Relaxed surfaces of ZnAg2GeS4 (I-42m)

Miller indices refer to the conventional cell with roughly a = 5.3 Å, c = 12.2 Å. A slab's termination, or an adsorbate's site, needn't be the most stable one. Unless it was free, the lattice is the bulk crystal's, which may come from another functional.

A (001) slab (6 Ag, 3 Ge, 12 S and 3 Zn atoms), relaxed in r2SCAN:
24
Lattice="5.3208 0 0 0 5.3208 0 0 0 32.5724" pbc="T T F"
Ag 0 2.66 8.237
S 1.645 1.175 8.879
S 3.675 4.146 8.879
Zn 0 0 10.178
Ge 2.66 2.66 10.243
S 3.993 1.416 11.549
S 1.328 3.905 11.549
Ag 2.66 0 13.188
Ag 0 2.66 13.324
S 1.299 1.26 14.965
S 4.022 4.061 14.965
Ge 0 0 16.286
Zn 2.66 2.66 16.286
S 4.022 1.26 17.607
S 1.299 4.061 17.607
Ag 0 2.66 19.249
Ag 2.66 0 19.385
S 1.328 1.416 21.024
S 3.993 3.905 21.024
Ge 2.66 2.66 22.329
Zn 0 0 22.394
S 3.675 1.175 23.694
S 1.645 4.146 23.694
Ag 0 2.66 24.336

A (001) slab (6 Ag, 3 Ge, 12 S and 3 Zn atoms), relaxed in r2SCAN with the first 12 atoms held:
24
Lattice="5.3208 0 0 0 5.3208 0 0 0 30.864" pbc="T T F"
Ag 2.66 0 11.549
Ag 0 2.66 11.549
S 1.381 1.381 13.257
S 3.94 3.94 13.257
Zn 0 0 14.578
Ge 2.66 2.66 14.578
S 3.94 1.381 15.898
S 1.381 3.94 15.898
Ag 2.66 0 17.607
Ag 0 2.66 17.607
S 1.279 1.279 19.315
S 4.041 4.041 19.315
S 1.264 1.264 7.267
S 4.056 4.056 7.267
Ge 0 0 8.542
Zn 2.66 2.66 8.497
S 4.032 1.289 9.93
S 1.289 4.032 9.93
Ge 0 0 20.622
Zn 2.66 2.66 20.635
S 4.039 1.281 21.994
S 1.281 4.039 21.994
Ag 2.66 0 23.65
Ag 0 2.66 23.65

A (110) slab (6 Ag, 3 Ge, 12 S and 3 Zn atoms), relaxed in r2SCAN:
24
Lattice="7.1308 0 0 -3.1606 6.3921 0 0 0 25.6871" pbc="T T F"
S 0.87 3.729 7.144
Ag 0.113 5.815 7.831
S 4.101 4.117 8.767
Ge 1.975 3.354 8.944
S 2.098 1.054 9.04
Zn -2.955 6.238 9.539
Ag -1.557 3.519 10.723
S 0.955 3.904 10.894
Ag 0.349 6.353 10.88
S 5.971 0.838 11.069
Ge -0.014 0.103 12.844
S 2.103 0.87 12.844
Zn 2.085 3.238 12.844
S 4.224 4.255 12.844
S 5.971 0.838 14.618
S 0.955 3.904 14.793
Ag 0.349 6.353 14.807
Ag -1.557 3.519 14.964
Zn -2.955 6.238 16.148
S 2.098 1.054 16.647
Ge 1.975 3.354 16.743
S 4.101 4.117 16.92
Ag 0.113 5.815 17.856
S 0.87 3.729 18.543

A (101) slab (12 Ag, 6 Ge, 24 S and 6 Zn atoms), relaxed in r2SCAN with the first 18 atoms held:
48
Lattice="7.1308 0 0 -3.1606 9.8732 0 0 0 29.0149" pbc="T T F"
Zn 5.146 0.798 12.072
Zn 0 5.735 12.072
S 2.994 0.175 12.805
S 4.979 5.112 12.805
Ag 1.58 2.232 13.29
Ag 3.565 7.169 13.29
S 6.267 1.836 13.867
S 1.122 6.772 13.867
Ge 5.146 3.666 14.507
Ge 0 8.602 14.507
S 3.07 3.122 15.148
S -2.076 8.058 15.148
Ag 6.726 0.163 15.725
Ag 1.58 5.099 15.725
S -0.864 4.594 16.21
S 1.122 9.53 16.21
Zn 3.161 1.596 16.943
Zn -1.985 6.533 16.943
S -0.255 4.299 7.786
S 1.817 8.906 7.803
Ag 3.501 0.778 8.736
S 1.167 1.308 8.798
S 3.012 5.795 8.778
Ag -1.73 5.936 8.879
Zn 6.319 0.284 9.109
Ge 0.116 3.185 9.534
Ge 1.924 7.503 9.546
S 5.185 2.222 10.212
S -0.16 7.262 10.338
Ag -1.492 9.432 10.684
Ag 3.658 4.387 10.765
S 3.114 8.715 11.181
S 1.18 3.867 11.383
S 1.01 1.081 17.632
S 2.998 5.91 17.84
Ag -0.236 3.242 18.295
Ag 1.468 8.062 18.279
S 4.39 2.57 18.646
S -1.05 7.631 18.78
Ge 3.147 4.243 19.459
Ge -1.987 9.704 19.48
Zn 3.96 7.006 20.012
Ag -0.443 5.523 20.115
S 3.061 9.06 20.083
Ag 4.24 0.645 20.223
S 1.189 3.774 20.289
S 4.319 5.126 21.141
S 2.13 0.285 21.315

A (102) slab (12 Ag, 6 Ge, 24 S and 6 Zn atoms), relaxed in r2SCAN:
48
Lattice="5.3208 0 0 0 16.125 0 0 0 24.7265" pbc="T T F"
S 3.789 8.2 6.7
S 3.694 0.173 6.953
S 4.27 4.482 7.485
S 3.936 12.679 7.505
Zn 3.027 6.421 7.76
Ag 3.033 2.353 7.857
Ag 2.549 9.736 7.949
Ge 2.97 14.532 7.916
Ag 5.115 8.574 8.786
Ag 5.127 0.664 9.023
S 1.262 6.468 9.295
S 1.254 14.663 9.26
Ge 0.046 4.587 9.404
Zn 5.282 12.631 9.42
S 1.264 2.711 9.566
S 1.258 10.741 9.65
S 4.032 4.737 11.211
S 4.01 9.079 11.316
S 3.881 12.747 11.308
Ag 2.685 6.924 11.358
Ge 2.663 10.857 11.406
Ag 2.667 14.975 11.378
S 4.091 0.927 11.454
Zn 2.671 2.817 11.462
Ge 0.003 1.04 13.321
Zn 0.011 9.08 13.264
S 1.431 10.97 13.273
Ag 0.007 13.048 13.349
S 1.35 2.819 13.411
Ag 0.025 4.973 13.369
S 1.221 15.275 13.419
S 1.372 7.161 13.516
S 3.918 1.157 15.077
S 3.924 9.187 15.161
Ge 2.706 7.31 15.323
Zn 2.621 15.392 15.307
S 3.922 5.43 15.432
S 3.915 13.359 15.466
Ag 2.466 11.233 15.703
Ag 2.455 3.323 15.94
Ag 5.21 2.162 16.777
Ge 0.31 13.491 16.81
Ag 0.372 9.545 16.869
Zn 0.367 5.476 16.966
S 1.61 7.415 17.241
S 1.275 15.344 17.221
S 1.033 11.724 17.774
S 1.128 3.697 18.027
